Relaxed structures from a DFT study of the aqueous cleavage of the Ti-N bond of Ti(OH)3-NHTi(OH)3 (a cluster model of the oxidised surface of a nitride of Ti) by Cl⁻; 3 further explicit waters

They can include metastable forms and fragments. Learned potentials proposed many of the starting structures.

The reactants' complex (1 Cl, 13 H, 1 N, 9 O and 2 Ti atoms, charge -1, singlet), relaxed in B3LYP-D4 in a continuum of water:
26
pbc="F F F"
O 1.906 3.5 -1.252
Ti 0.709 2.216 -0.648
O -0.882 2.701 -0.795
O 1.121 1.649 1.101
N 0.929 0.481 -1.754
Ti 0.376 -1.382 -0.875
O 1.088 -2.574 -1.752
O -1.395 -1.184 -1.481
O 1.966 -0.813 0.448
Cl 2.071 -2.908 2.675
O -1.74 -0.451 2.152
O -0.341 -2.285 0.879
O -2.691 0.745 -0.068
H 1.633 4.326 -1.678
H -2.487 -0.773 2.678
H 0.426 1.551 1.77
H 1.917 0.419 -2.025
H -2.146 0.05 1.39
H -1.769 -1.746 -2.174
H 1.773 0.073 0.859
H 0.402 0.56 -2.63
H 2.135 -1.446 1.197
H -0.913 -1.643 1.408
H 0.361 -2.601 1.51
H -2.107 1.51 -0.285
H -2.341 0.027 -0.651

The products' complex (1 Cl, 13 H, 1 N, 9 O and 2 Ti atoms, charge -1, singlet), relaxed in B3LYP-D4 in a continuum of water:
26
pbc="F F F"
O 1.411 1.737 -1.185
Ti 0.957 1.417 0.655
O -0.997 1.046 -0.066
O 1.675 -0.046 1.011
N -0.284 1.565 2.499
Ti -0.022 -1.322 -2.851
O 1.594 -0.51 -2.599
O -0.157 -2.888 -1.804
O -1.23 -0.279 -2.324
Cl -0.306 -1.824 -5.105
O 1.958 2.845 1.388
O -2.166 -0.767 1.533
O -0.005 -2.257 0.898
H 0.955 2.449 -1.659
H -1.045 0.611 -0.972
H 0.635 -1.506 0.927
H 0.317 1.576 3.326
H 1.584 0.363 -2.11
H -0.947 0.793 2.619
H -0.07 -2.494 -0.057
H 0.541 -3.553 -1.92
H 2.414 2.739 2.236
H -1.445 -1.419 1.315
H -0.83 2.431 2.523
H -1.549 0.455 0.515
H -2.988 -1.164 1.206

An intermediate (1 Cl, 13 H, 1 N, 9 O and 2 Ti atoms, charge -1, singlet), relaxed in B3LYP-D4 in a continuum of water:
26
pbc="F F F"
O -1.668 -3.471 0.483
Ti -0.384 -2.193 0.162
O 0.08 -2.206 -1.603
O 1.063 -2.579 1.212
N -1.067 -0.506 0.674
Ti -0.175 1.204 0.758
O 1.297 0.733 -0.173
O -0.813 2.515 -0.447
O 0.711 1.548 2.383
Cl -2.325 2.037 2.166
O 1.104 0.043 -2.788
O -0.67 2.034 -3.101
O 2.051 -0.77 3.011
H -2.31 -3.73 -0.199
H 0.443 -1.436 -2.103
H 1.427 -1.935 1.873
H -2.004 -0.483 1.094
H 1.346 0.481 -1.131
H -1.625 2.967 -0.166
H 0.166 1.868 3.119
H 1.827 0.084 -3.432
H 0.456 0.759 -3.033
H -1.544 1.736 -3.395
H -0.777 2.238 -2.133
H 1.572 0.082 2.849
H 1.819 -1.02 3.918

An intermediate (1 Cl, 13 H, 1 N, 9 O and 2 Ti atoms, charge -1, singlet), relaxed in B3LYP-D4 in a continuum of water:
26
pbc="F F F"
O -1.679 -3.013 1.664
Ti -0.515 -1.633 1.222
O -0.198 -0.65 2.54
O 1.039 -2.359 0.473
N -1.475 -0.44 -0.159
Ti -0.361 0.841 -1.456
O 1.236 0.683 -1.041
O -0.556 -0.414 -2.851
O -1.018 2.255 0.031
Cl -0.618 2.751 -2.883
O 0.656 -2.833 -2.259
O 2.727 1.748 0.954
O 0.295 1.985 2.259
H -2.112 -3.081 2.528
H 0.118 1.024 2.438
H 1.923 -2.016 0.675
H -2.159 0.135 0.343
H -2.02 -1.059 -0.768
H -1.424 -0.52 -3.273
H -0.947 3.181 -0.25
H 0.833 -2.712 -1.3
H 0.218 -1.991 -2.519
H 3.118 2.573 0.63
H 2.242 1.37 0.177
H 1.214 1.991 1.901
H -0.537 2.184 0.925
